Relaxed structures: Pnma ThS2(001) on P63/mmc WSe2(0001)

2 cells of ThS2(001) on 7 of WSe2(0001), with [110] along [5-4-10]; the film is strained by +4.0% and +1.8% in the plane and −2.3% along its normal. The learned potential PET-MAD placed the film on the substrate, for up to three pairs of terminations. DFT then relaxed up to 6 Å on each side of the interface, with the rest of the substrate held and the rest of the film rigid, and the same atoms of each slab alone.

The interface (48 S, 56 Se, 24 Th and 28 W atoms), relaxed in r2SCAN+rVV10:
156
Lattice="-1.6497 8.5719 0 -6.5986 -5.7146 0 0 0 64" pbc="T T F"
Se -6.592 -1.912 7.189
Se -3.293 -1.912 7.189
Se -4.942 0.946 7.189
Se -1.643 0.946 7.189
Se -6.592 3.803 7.189
Se -3.293 3.803 7.189
Se -1.643 6.66 7.189
W -6.595 -3.817 8.852
W -4.945 -0.959 8.852
W -1.646 -0.959 8.852
W -6.595 1.898 8.852
W -3.296 1.898 8.852
W -4.945 4.755 8.852
W -1.646 4.755 8.852
Se -6.595 -1.912 10.513
Se -3.296 -1.912 10.513
Se -4.945 0.945 10.513
Se -1.646 0.945 10.513
Se -6.595 3.803 10.513
Se -3.296 3.803 10.513
Se -1.646 6.66 10.513
Se -6.599 -3.81 13.829
Se -4.949 -0.952 13.829
Se -1.65 -0.952 13.829
Se -6.599 1.905 13.829
Se -3.299 1.905 13.829
Se -4.949 4.762 13.829
Se -1.65 4.762 13.829
W -6.599 -1.905 15.495
W -3.299 -1.905 15.495
W -4.949 0.952 15.495
W -1.65 0.952 15.495
W -6.599 3.81 15.495
W -3.299 3.81 15.495
W -1.65 6.667 15.495
Se -6.599 -3.81 17.161
Se -4.949 -0.952 17.161
Se -1.65 -0.952 17.161
Se -6.599 1.905 17.161
Se -3.299 1.905 17.161
Se -4.949 4.762 17.161
Se -1.65 4.762 17.161
Se -6.599 -1.905 20.37
Se -3.299 -1.905 20.37
Se -4.949 0.952 20.37
Se -1.65 0.952 20.37
Se -6.599 3.81 20.37
Se -3.299 3.81 20.37
Se -1.65 6.667 20.37
W -6.599 -3.81 22.037
W -4.949 -0.952 22.037
W -1.65 -0.952 22.037
W -6.599 1.905 22.037
W -3.299 1.905 22.037
W -4.949 4.762 22.037
W -1.65 4.762 22.037
Se -6.599 -1.905 23.703
Se -3.299 -1.905 23.703
Se -4.949 0.952 23.703
Se -1.65 0.952 23.703
Se -6.599 3.81 23.703
Se -3.299 3.81 23.703
Se -1.65 6.667 23.703
Se -6.602 -3.814 26.932
Se -4.966 -0.951 26.926
Se -1.651 -0.949 26.934
Se -6.6 1.904 26.939
Se -3.297 1.91 26.926
Se -4.958 4.75 26.919
Se -1.651 4.772 26.939
W -6.608 -1.916 28.599
W -3.316 -1.916 28.57
W -4.94 0.954 28.598
W -1.655 0.961 28.601
W -6.604 3.808 28.604
W -3.303 3.816 28.592
W -1.65 6.672 28.609
Se -1.69 -0.96 30.248
Se -6.601 -3.816 30.278
Se -4.957 -0.965 30.255
Se -6.582 1.899 30.271
Se -3.294 1.925 30.258
Se -4.951 4.768 30.252
Se -1.65 4.771 30.279
S -4.296 0.891 33.157
S -1.797 8.046 33.151
Th -2.767 -1.394 33.709
Th -6.9 0.018 33.723
S -1.27 2.946 33.664
S -5.392 4.37 33.694
S -5.16 -1.65 35.078
S -2.696 5.504 35.079
Th -6.091 -4.317 35.286
Th -3.614 2.833 35.288
S -2.241 0.135 35.892
S -6.364 1.556 35.902
S -1 3.717 37.273
S -5.119 5.148 37.284
Th -4.852 -0.744 37.707
Th -2.377 6.399 37.71
S -6.363 -5.098 38.05
S -3.888 2.046 38.05
S -2.497 -0.615 39.207
S -6.621 0.813 39.207
Th -1.549 2.135 39.611
Th -5.673 3.564 39.611
S -5.386 -2.286 40.009
S -2.912 4.857 40.009
S -4.152 1.286 41.462
S -1.678 8.429 41.462
Th -2.787 -1.437 41.858
Th -6.911 -0.008 41.858
S -1.26 2.956 42.264
S -5.385 4.385 42.264
S -5.126 -1.525 43.42
S -2.651 5.618 43.42
Th -6.074 -4.277 43.825
Th -3.599 2.866 43.825
S -2.233 0.144 44.222
S -6.357 1.573 44.222
S -0.996 3.715 45.675
S -5.12 5.144 45.675
Th -4.835 -0.704 46.072
Th -2.36 6.439 46.072
S -6.363 -5.098 46.477
S -3.888 2.046 46.477
S -2.497 -0.615 47.633
S -6.621 0.813 47.633
Th -1.549 2.135 48.037
Th -5.673 3.564 48.037
S -5.386 -2.286 48.435
S -2.912 4.857 48.435
S -4.152 1.286 49.889
S -1.678 8.429 49.889
Th -2.787 -1.437 50.284
Th -6.911 -0.008 50.284
S -1.26 2.956 50.69
S -5.385 4.385 50.69
S -5.126 -1.525 51.846
S -2.651 5.618 51.846
Th -6.094 -4.33 52.164
Th -3.62 2.813 52.164
S -2.229 0.166 52.593
S -6.353 1.594 52.593
S -0.988 3.765 53.996
S -5.112 5.193 53.996
Th -4.866 -0.74 54.681
Th -2.392 6.404 54.681
S -6.41 -5.22 54.774
S -3.935 1.923 54.774
Th -1.535 2.198 56.113
Th -5.659 3.627 56.113
S -2.518 -0.639 56.252
S -6.642 0.789 56.252
S -5.564 -2.779 56.941
S -3.09 4.364 56.941

The strained slab of Pnma ThS2(001) alone (48 S and 24 Th atoms), relaxed in r2SCAN+rVV10:
72
Lattice="-1.6497 8.5719 0 -6.5986 -5.7146 0 0 0 38.4" pbc="T T F"
S -4.551 0.101 6.895
S -1.84 7.927 7.558
Th -2.844 -1.484 8.229
Th -6.871 -0.091 8.229
S -1.345 2.912 8.242
S -5.33 4.294 8.243
Th -6.14 -4.485 9.651
S -5.193 -1.752 9.713
S -2.638 5.622 9.696
Th -3.532 3.042 10.051
S -2.349 0.222 10.345
S -6.206 1.559 10.343
S -1.085 3.772 11.885
S -5.002 5.129 11.886
Th -4.834 -0.72 12.259
Th -2.363 6.412 12.329
S -6.35 -5.088 12.632
S -3.875 2.055 12.632
S -2.484 -0.606 13.788
S -6.608 0.823 13.788
Th -1.536 2.145 14.193
Th -5.66 3.574 14.193
S -5.373 -2.277 14.591
S -2.899 4.866 14.591
S -4.139 1.296 16.044
S -1.665 8.439 16.044
Th -2.774 -1.428 16.439
Th -6.898 0.001 16.439
S -1.248 2.965 16.845
S -5.372 4.394 16.845
S -5.113 -1.516 18.001
S -2.638 5.627 18.001
Th -6.061 -4.268 18.407
Th -3.586 2.875 18.407
S -2.22 0.153 18.803
S -6.344 1.582 18.803
S -0.983 3.725 20.256
S -5.107 5.153 20.256
Th -4.822 -0.695 20.653
Th -2.347 6.449 20.653
S -6.35 -5.088 21.058
S -3.875 2.055 21.058
S -2.484 -0.606 22.214
S -6.608 0.823 22.214
Th -1.536 2.145 22.619
Th -5.66 3.574 22.619
S -5.373 -2.277 23.017
S -2.899 4.866 23.017
S -4.139 1.296 24.47
S -1.665 8.439 24.47
Th -2.774 -1.428 24.865
Th -6.898 0.001 24.865
S -1.248 2.965 25.271
S -5.372 4.394 25.271
S -5.113 -1.516 26.427
S -2.638 5.627 26.427
Th -6.081 -4.321 26.745
Th -3.607 2.822 26.745
S -2.216 0.175 27.175
S -6.34 1.604 27.175
S -0.975 3.774 28.578
S -5.099 5.203 28.578
Th -4.853 -0.73 29.262
Th -2.379 6.413 29.262
S -6.397 -5.211 29.355
S -3.922 1.932 29.355
Th -1.522 2.207 30.694
Th -5.646 3.636 30.694
S -2.504 -0.63 30.833
S -6.629 0.799 30.833
S -5.551 -2.77 31.522
S -3.077 4.374 31.522
